Relaxed surfaces of Bi3InTe6 (R3m)

Miller indices refer to the conventional cell with roughly a = 4.4 Å, c = 63.2 Å. A slab's termination, or an adsorbate's site, needn't be the most stable one. Unless it was free, the lattice is the bulk crystal's, which may come from another functional.

A (0001) slab (3 Bi, 1 In and 6 Te atoms), relaxed in r2SCAN+rVV10 with the first 4 atoms held:
10
Lattice="4.3551 0 0 -2.1775 3.7716 0 0 0 32.1494" pbc="T T F"
Bi 0 0 12.659
Te 0 2.514 14.385
Te 2.178 1.257 17.339
Bi 0 0 19.076
Te 0 0 7.24
In 0 2.514 8.672
Te 2.178 1.257 10.602
Te 0 2.514 21.129
Bi 2.178 1.257 23.189
Te 0 0 24.914

A (11-20) slab (15 Bi, 5 In and 30 Te atoms), relaxed in r2SCAN+rVV10 with the first 10 atoms held:
50
Lattice="7.5432 0 0 2.5144 20.7231 0 0 0 23.1702" pbc="T T F"
Te 2.514 1.687 11.585
Te 5.029 4.641 11.585
Bi 7.543 6.379 11.585
Te 2.514 8.424 11.585
Bi 5.029 10.496 11.585
Te 7.543 12.222 11.585
Te 2.514 15.255 11.585
In 5.029 16.705 11.585
Te 7.543 18.616 11.585
Bi 2.514 20.684 11.585
Te 2.767 15.4 6.92
Te 4.93 4.795 7.099
Te 2.461 1.515 7.207
Te 2.495 8.42 7.224
Te 7.6 12.114 7.187
Te 7.287 18.313 7.285
Bi 7.364 6.36 7.358
Bi 5.186 10.545 7.365
Bi 2.641 20.667 7.372
In 5.046 16.687 7.746
In 8.763 16.426 9.099
Bi 3.658 6.4 9.231
Te 6.246 8.43 9.239
Te 6.185 1.585 9.321
Bi 1.344 10.404 9.264
Te 1.148 4.662 9.396
Te 3.794 12.192 9.403
Te 3.514 18.651 9.419
Bi 6.261 20.534 9.386
Te 6.3 14.987 9.574
Te 6.3 14.987 13.596
Te 6.185 1.585 13.85
Te 1.148 4.662 13.774
Te 3.794 12.192 13.767
Te 3.514 18.651 13.752
Bi 6.261 20.534 13.784
Bi 3.658 6.4 13.939
Te 6.246 8.43 13.932
Bi 1.344 10.404 13.906
In 8.763 16.426 14.071
In 5.046 16.687 15.424
Bi 7.364 6.36 15.812
Bi 5.186 10.545 15.805
Bi 2.641 20.667 15.798
Te 2.495 8.42 15.946
Te 7.287 18.313 15.885
Te 2.461 1.515 15.963
Te 7.6 12.114 15.984
Te 4.93 4.795 16.071
Te 2.767 15.4 16.25

A (0001) slab (3 Bi, 1 In and 6 Te atoms), relaxed in r2SCAN+rVV10 with the first 4 atoms held:
10
Lattice="4.3551 0 0 -2.1775 3.7716 0 0 0 32.2294" pbc="T T F"
Bi 0 0 13.085
Te 0 2.514 14.811
Te 2.178 1.257 17.844
In 0 0 19.293
Te 0 0 7.243
Bi 0 2.514 8.968
Te 2.178 1.257 11.024
Te 0 2.514 21.208
Bi 2.178 1.257 23.279
Te 0 0 24.996

A (1 0 -1 10) slab (12 Bi, 4 In and 24 Te atoms), relaxed in r2SCAN+rVV10 with the first 20 atoms held:
40
Lattice="4.3551 0 0 0 24.2384 0 0 0 24.7221" pbc="T T F"
Te 2.178 1.957 10.455
Te 0 13.86 10.586
In 0 3.848 10.778
Bi 2.178 15.998 10.759
Te 0 18.399 10.773
Bi 2.178 20.822 10.774
Te 2.178 6.134 10.862
Bi 0 8.555 10.863
Te 2.178 10.683 11.043
Te 0 22.95 10.953
Te 0 3.914 13.679
Te 2.178 15.817 13.81
In 2.178 5.805 14.002
Bi 0 17.954 13.984
Te 2.178 20.355 13.998
Bi 0 22.779 13.998
Te 0 8.091 14.086
Bi 2.178 10.511 14.088
Te 2.178 0.668 14.178
Te 0 12.639 14.267
Te 0 0.262 6.667
Te 2.178 11.773 7.349
Bi 0 13.732 7.61
Te 2.178 16.373 7.559
In 2.178 1.624 7.676
Te 0 4.217 7.781
Bi 0 18.59 7.83
Te 2.178 20.87 7.848
Bi 2.178 6.463 7.923
Te 0 8.692 7.905
Te 2.178 5.897 16.945
Te 0 17.911 16.926
Bi 2.178 20.201 16.941
In 0 7.908 16.961
Bi 2.178 0.816 17.149
Bi 0 12.642 17.247
Te 0 22.398 17.212
Te 0 2.773 17.41
Te 2.178 9.893 17.397
Te 2.178 14.59 17.518

A (10-17) slab (9 Bi, 3 In and 18 Te atoms), relaxed in r2SCAN+rVV10 with the first 12 atoms held:
30
Lattice="4.3551 0 0 -2.1775 22.5143 0 0 0 24.9033" pbc="T T F"
Te 0 5.352 10.73
Te 2.178 8.636 10.702
In 0 10.461 11.292
Te 2.178 12.712 11.703
Bi 0 15.107 12.051
Te 2.178 17.188 12.533
Te 0 20.398 12.536
Bi 2.178 22.488 13.014
Te 2.178 2.348 13.372
Bi 0 4.747 13.719
Te 2.178 6.827 14.202
Te 0 10.11 14.173
Te -0.664 7.536 6.711
In 1.515 8.68 7.946
Te 0.128 11.308 8.318
Bi 2.123 13.498 8.829
Te 2.214 18.884 9.027
Te 0.107 15.709 9.139
Bi 0.03 20.787 9.607
Te 0.012 0.911 9.987
Bi 2.171 3.171 10.396
In 2.198 12.085 14.621
Te 0.044 13.984 15.251
Bi 2.208 16.77 15.475
Te 2.185 22.053 16.019
Te 0.036 18.629 16.097
Bi 2.181 1.711 16.358
Te 0.007 3.929 16.774
Bi 2.19 6.575 17.156
Te 0.009 8.474 17.693
